Relaxed surfaces of ZnSe (F-43m)

Miller indices refer to the conventional cell with roughly a = 5.7 Å. A slab's termination, or an adsorbate's site, needn't be the most stable one. Unless it was free, the lattice is the bulk crystal's, which may come from another functional.

A (110) slab (4 Se and 4 Zn atoms), relaxed in RPBE:
8
Lattice="4.1073 0 0 0 5.8087 0 0 0 20.101" pbc="T T F"
Se 2.054 1.418 6.798
Zn 0 0.28 7.473
Zn 2.054 2.772 8.874
Se 0 4.242 9.081
Se 2.054 1.337 11.02
Zn 0 5.676 11.227
Zn 2.054 3.185 12.628
Se 0 4.322 13.303

A (110) slab with H added as an adsorbate (1 H, 8 Se and 8 Zn atoms, net moment 1 μB), relaxed in RPBE with the first 8 atoms held:
17
Lattice="4.1073 5.8087 0 -4.1073 5.8087 0 0 0 20.101" pbc="T T F"
Se -2.054 7.227 5.548
Se 2.054 7.227 5.548
Zn 0 0.28 6.223
Zn 0 6.089 6.223
Zn -2.054 8.581 7.624
Zn 2.054 8.581 7.624
Se 0 4.242 7.831
Se 0 10.05 7.831
Se -2.045 7.157 9.766
Se 2.065 7.166 9.785
Zn 0.009 11.492 9.934
Zn 0.013 5.68 9.968
Zn -1.977 3.224 11.378
Zn 1.999 2.956 11.664
Se 0.056 4.361 12.055
Se 0.131 10.232 12.087
H -1.063 8.275 12.809

A (110) slab with H added as an adsorbate (1 H, 8 Se and 8 Zn atoms), relaxed in RPBE with the first 8 atoms held:
17
Lattice="4.1073 5.8087 0 -4.1073 5.8087 0 0 0 20.101" pbc="T T F"
Se -2.054 7.227 5.548
Se 2.054 7.227 5.548
Zn 0 0.28 6.223
Zn 0 6.089 6.223
Zn -2.054 8.581 7.624
Zn 2.054 8.581 7.624
Se 0 4.242 7.831
Se 0 10.05 7.831
Zn -4.043 5.776 9.832
Se 2.05 7.146 9.787
Se -2.022 7.214 9.809
Zn -0.035 5.641 9.985
Zn -1.928 3.182 11.368
Se -0.051 9.988 11.841
Zn 1.583 2.562 12.074
Se -0.088 4.458 12.175
H 0.41 10.979 12.854

A (110) slab with H added as an adsorbate (1 H, 8 Se and 8 Zn atoms, net moment 0.8 μB), relaxed in RPBE with the first 8 atoms held:
17
Lattice="4.1073 5.8087 0 -4.1073 5.8087 0 0 0 20.101" pbc="T T F"
Se -2.054 7.227 5.548
Se 2.054 7.227 5.548
Zn 0 0.28 6.223
Zn 0 6.089 6.223
Zn -2.054 8.581 7.624
Zn 2.054 8.581 7.624
Se 0 4.242 7.831
Se 0 10.05 7.831
Zn -4.047 5.778 9.834
Se 2.047 7.141 9.775
Se -2.03 7.216 9.814
Zn -0.045 5.648 9.985
Zn -1.92 3.166 11.365
Se -0.056 9.952 11.809
Zn 1.628 2.588 12.1
Se -0.082 4.443 12.155
H 0.351 10.912 12.869

A (110) slab with H added as an adsorbate (1 H, 8 Se and 8 Zn atoms, net moment 1 μB), relaxed in RPBE with the first 8 atoms held:
17
Lattice="4.1073 5.8087 0 -4.1073 5.8087 0 0 0 20.101" pbc="T T F"
Se -2.054 7.227 5.548
Se 2.054 7.227 5.548
Zn 0 0.28 6.223
Zn 0 6.089 6.223
Zn -2.054 8.581 7.624
Zn 2.054 8.581 7.624
Se 0 4.242 7.831
Se 0 10.05 7.831
Se -2.003 7.15 9.768
Se 2.005 7.149 9.768
Zn 0.002 11.594 9.888
Zn 0 5.59 9.999
H 0.001 10.707 11.35
Zn -2.051 2.958 11.611
Zn 2.049 2.96 11.611
Se -0.001 4.237 12.087
Se 0 9.426 12.786

A (110) slab with H added as an adsorbate (1 H, 8 Se and 8 Zn atoms, net moment 1 μB), relaxed in RPBE with the first 8 atoms held:
17
Lattice="4.1073 5.8087 0 -4.1073 5.8087 0 0 0 20.101" pbc="T T F"
Se -2.054 7.227 5.548
Se 2.054 7.227 5.548
Zn 0 0.28 6.223
Zn 0 6.089 6.223
Zn -2.054 8.581 7.624
Zn 2.054 8.581 7.624
Se 0 4.242 7.831
Se 0 10.05 7.831
Se 2.143 7.106 9.785
Se -1.983 7.208 9.794
Zn -3.99 5.661 10.034
Zn 0.057 5.681 9.997
H -2.617 4.448 10.104
Zn -2.009 3.255 11.288
Zn 2.048 3.212 11.435
Se 0.016 4.36 12.1
Se -0.022 10.102 12.207

A (110) slab (8 Se and 8 Zn atoms), relaxed in RPBE with the first 8 atoms held:
16
Lattice="4.1073 5.8087 0 -4.1073 5.8087 0 0 0 20.101" pbc="T T F"
Se -2.054 7.227 5.548
Se 2.054 7.227 5.548
Zn 0 0.28 6.223
Zn 0 6.089 6.223
Zn -2.054 8.581 7.624
Zn 2.054 8.581 7.624
Se 0 4.242 7.831
Se 0 10.05 7.831
Se -2.054 7.146 9.767
Se 2.052 7.146 9.767
Zn -0.001 5.68 9.973
Zn -0.001 11.492 9.974
Zn -2.058 3.191 11.369
Zn 2.052 3.191 11.369
Se -0.003 4.326 12.049
Se -0.003 10.137 12.05
